Relaxed structures: P42/mnm NiF2(101) on R-3 CaMgC2O6(10-11)

2 cells of NiF2(101) on 2 of CaMgC2O6(10-11), with [010] along [1-210]; the film is strained by +3.9% and −1.8% in the plane and −0.7% along its normal. The learned potential PET-MAD placed the film on the substrate, for up to three pairs of terminations. DFT then relaxed up to 6 Å on each side of the interface, with the rest of the substrate held and the rest of the film rigid, and the same atoms of each slab alone.

The interface (20 C, 10 Ca, 64 F, 10 Mg, 32 Ni and 60 O atoms), relaxed in r2SCAN+rVV10:
196
Lattice="4.7992 0 0 0 10.8837 0 0 0 53.76" pbc="T T F"
O 4.601 6.49 6.686
Ca 2.394 5.695 7.004
O 1.514 3.619 7.071
O 3.517 2.691 7.474
C 0.131 7.304 7.614
C 2.294 2.821 7.746
O 1.379 7.641 7.7
O 4.086 7.708 8.498
Mg 0.091 3.424 8.719
O 1.741 2.249 8.768
O 0.888 10.18 8.818
O 3.446 4.984 8.927
Mg 2.429 8.933 8.855
O 1.296 5.102 9.472
O 3.596 10.374 9.563
C 2.531 5.1 9.822
C 0.078 10.407 9.752
O 4.251 2.74 10.564
O 1.898 8.053 10.599
Ca 2.422 1.189 10.688
Ca 4.796 6.663 10.716
O 0.504 10.729 10.94
O 2.881 5.322 11.02
C 4.783 2.986 11.707
C 2.4 8.382 11.739
O 1.261 2.995 11.835
O 3.675 8.405 11.871
O 4.029 3.195 12.732
O 1.63 8.637 12.732
O 3.17 0.282 12.792
Mg 2.4 4.459 12.762
O 0.77 5.724 12.792
Mg 0 9.901 12.762
O 1.119 0.507 13.648
O 3.518 5.949 13.648
C 2.4 0.529 13.797
C 0 5.97 13.797
O 1.889 3.688 14.606
O 4.288 9.13 14.606
Ca 0 2.268 14.771
Ca 2.4 7.709 14.771
O 2.91 0.847 14.937
O 0.511 6.289 14.937
C 2.4 4.006 15.746
C 0 9.448 15.746
O 3.68 4.028 15.896
O 1.281 9.47 15.896
Mg 2.4 0.076 16.781
O 0.77 1.34 16.811
O 1.63 4.253 16.751
Mg 0 5.518 16.781
O 3.17 6.782 16.811
O 4.029 9.695 16.751
O 3.518 1.565 17.667
O 1.119 7.007 17.667
C 0 1.587 17.816
C 2.4 7.029 17.816
O 4.288 4.746 18.625
O 1.889 10.188 18.625
Ca 2.4 3.326 18.791
Ca 0 8.767 18.791
O 0.511 1.905 18.957
O 2.91 7.347 18.957
C 0 5.064 19.766
C 2.4 10.506 19.766
O 1.281 5.086 19.915
O 3.68 10.528 19.915
Mg 0 1.134 20.8
O 3.17 2.398 20.831
O 4.029 5.311 20.77
Mg 2.4 6.576 20.8
O 0.77 7.84 20.831
O 1.63 10.753 20.77
O 1.128 2.63 21.699
O 3.535 8.041 21.732
C 2.407 2.641 21.837
C 0.015 8.05 21.854
O 4.284 0.292 22.615
O 1.962 5.687 22.57
Ca 0.002 4.372 22.826
Ca 2.356 9.86 22.838
O 2.914 2.943 22.987
O 0.562 8.297 22.991
C 4.697 0.601 23.812
C 2.304 5.955 23.768
O 1.177 0.635 24.019
O 3.545 5.934 24.134
O 3.88 0.808 24.743
O 1.399 6.14 24.652
O 3.127 8.788 24.706
Mg 2.325 2.053 24.77
Mg 4.75 7.616 24.829
O 0.707 3.373 25.056
C 2.514 8.375 25.758
O 3.428 3.285 25.919
C 4.623 3.752 25.904
O 1.291 8.556 25.931
Ca 2.479 5.405 26.589
O 3.285 7.662 26.574
O 0.066 4.751 26.7
F 1.383 1.277 27.854
F 1.324 6.611 28.11
F 2.043 3.951 28.225
F 2.16 9.602 28.181
Ni 2.843 7.863 28.587
Ni 2.814 2.264 28.706
Ni 0.431 4.984 28.73
Ni 0.606 10.554 28.68
F 3.654 6.067 29.236
F 3.766 0.642 29.316
F 4.493 8.848 29.28
F 4.381 3.297 29.37
F 2.001 2.232 30.499
F 1.259 5.022 30.54
F 2.084 7.758 30.463
F 1.312 10.479 30.533
Ni 2.864 6.059 31.126
Ni 0.493 8.753 31.123
Ni 2.9 0.574 31.166
Ni 0.465 3.313 31.181
F 4.413 7.097 31.843
F 4.389 1.668 31.879
F 3.733 4.393 31.854
F 3.767 9.806 31.865
F 1.372 3.246 32.949
F 2 5.98 32.935
F 1.366 8.691 32.933
F 2 0.537 32.954
Ni 0.48 1.609 33.658
Ni 2.882 4.33 33.658
Ni 0.48 7.051 33.658
Ni 2.882 9.771 33.658
F 4.344 0.024 34.423
F 3.82 2.747 34.423
F 4.344 5.466 34.423
F 3.82 8.188 34.423
F 1.419 1.533 35.424
F 1.943 4.255 35.426
F 1.419 6.975 35.424
F 1.943 9.697 35.426
Ni 2.882 2.671 36.191
Ni 0.48 5.393 36.19
Ni 2.882 8.113 36.191
Ni 0.48 10.834 36.19
F 3.82 1.088 36.955
F 4.344 3.807 36.955
F 3.82 6.53 36.955
F 4.344 9.249 36.955
F 1.943 2.597 37.959
F 1.419 5.317 37.956
F 1.943 8.039 37.959
F 1.419 10.759 37.956
Ni 2.882 1.013 38.723
Ni 0.48 3.734 38.722
Ni 2.882 6.455 38.723
Ni 0.48 9.176 38.722
F 4.344 2.149 39.487
F 3.82 4.872 39.487
F 4.344 7.59 39.487
F 3.82 10.313 39.487
F 1.943 0.939 40.491
F 1.419 3.658 40.489
F 1.943 6.38 40.491
F 1.419 9.1 40.489
Ni 0.48 2.076 41.254
Ni 2.882 4.796 41.255
Ni 0.48 7.518 41.254
Ni 2.882 10.238 41.255
F 4.344 0.49 42.019
F 3.82 3.213 42.019
F 4.344 5.932 42.019
F 3.82 8.655 42.019
F 1.404 2.011 43.024
F 1.96 4.732 43.023
F 1.404 7.453 43.024
F 1.96 10.174 43.023
Ni 0.505 0.406 43.771
Ni 2.859 3.128 43.771
Ni 0.505 5.848 43.771
Ni 2.859 8.569 43.771
F 3.805 1.52 44.445
F 4.36 4.24 44.447
F 3.805 6.962 44.445
F 4.36 9.682 44.447
F 1.415 0.293 45.604
F 1.948 3.014 45.601
F 1.415 5.735 45.604
F 1.948 8.455 45.601
Ni 3.018 1.375 46.223
Ni 0.349 4.095 46.226
Ni 3.018 6.817 46.223
Ni 0.349 9.537 46.226
F 4.304 2.581 46.984
F 3.856 5.3 46.974
F 4.304 8.023 46.984
F 3.856 10.742 46.974

The strained slab of P42/mnm NiF2(101) alone (64 F and 32 Ni atoms), relaxed in r2SCAN+rVV10:
96
Lattice="4.7992 0 0 0 10.8837 0 0 0 33.6" pbc="T T F"
F 1.431 1.173 7.283
F 1.951 3.893 7.284
F 1.429 6.615 7.283
F 1.952 9.336 7.281
Ni 2.786 2.339 8.011
Ni 0.596 5.06 8.009
Ni 2.785 7.781 8.009
Ni 0.597 10.502 8.01
F 3.813 6.148 8.649
F 3.814 0.706 8.651
F 4.368 3.427 8.651
F 4.367 8.869 8.65
F 1.992 2.231 9.807
F 1.39 4.953 9.806
F 1.992 7.673 9.805
F 1.393 10.392 9.806
Ni 2.912 0.594 10.469
Ni 0.471 3.316 10.469
Ni 2.912 6.036 10.468
Ni 0.471 8.757 10.469
F 4.387 1.689 11.206
F 3.795 4.41 11.206
F 4.388 7.13 11.206
F 3.796 9.852 11.207
F 1.992 0.531 12.253
F 1.391 3.253 12.253
F 1.993 5.974 12.252
F 1.391 8.694 12.252
Ni 0.491 1.626 12.985
Ni 2.893 4.346 12.986
Ni 0.491 7.067 12.985
Ni 2.893 9.788 12.986
F 4.355 0.04 13.75
F 3.831 2.763 13.751
F 4.355 5.482 13.75
F 3.831 8.205 13.751
F 1.43 1.55 14.752
F 1.954 4.272 14.754
F 1.43 6.992 14.752
F 1.954 9.714 14.754
Ni 2.893 2.688 15.518
Ni 0.491 5.409 15.517
Ni 2.893 8.129 15.518
Ni 0.491 10.851 15.517
F 3.831 1.105 16.283
F 4.355 3.824 16.282
F 3.831 6.546 16.283
F 4.355 9.265 16.282
F 1.954 2.613 17.286
F 1.43 5.333 17.284
F 1.954 8.055 17.286
F 1.43 10.775 17.284
Ni 0.491 3.751 18.049
Ni 0.491 9.192 18.049
Ni 2.893 1.029 18.05
Ni 2.893 6.471 18.05
F 4.355 2.165 18.814
F 3.831 4.888 18.815
F 4.355 7.607 18.814
F 3.831 10.33 18.815
F 1.954 0.955 19.818
F 1.43 3.675 19.816
F 1.954 6.397 19.818
F 1.43 9.117 19.816
Ni 0.491 2.092 20.581
Ni 2.893 4.812 20.582
Ni 0.491 7.534 20.581
Ni 2.893 10.254 20.582
F 4.355 0.507 21.347
F 3.831 3.23 21.347
F 4.355 5.949 21.347
F 3.831 8.671 21.347
F 1.415 2.028 22.352
F 1.97 4.748 22.351
F 1.415 7.469 22.352
F 1.97 10.19 22.351
Ni 0.516 0.422 23.099
Ni 2.87 3.144 23.099
Ni 0.516 5.864 23.099
Ni 2.87 8.586 23.099
F 3.816 1.536 23.773
F 4.371 4.256 23.775
F 3.816 6.978 23.773
F 4.371 9.698 23.775
F 1.426 0.309 24.932
F 1.959 3.03 24.928
F 1.426 5.751 24.932
F 1.959 8.472 24.928
Ni 3.028 1.391 25.551
Ni 0.359 4.111 25.554
Ni 3.028 6.833 25.551
Ni 0.359 9.553 25.554
F 4.315 2.597 26.311
F 3.867 5.316 26.302
F 4.315 8.039 26.311
F 3.867 10.758 26.302
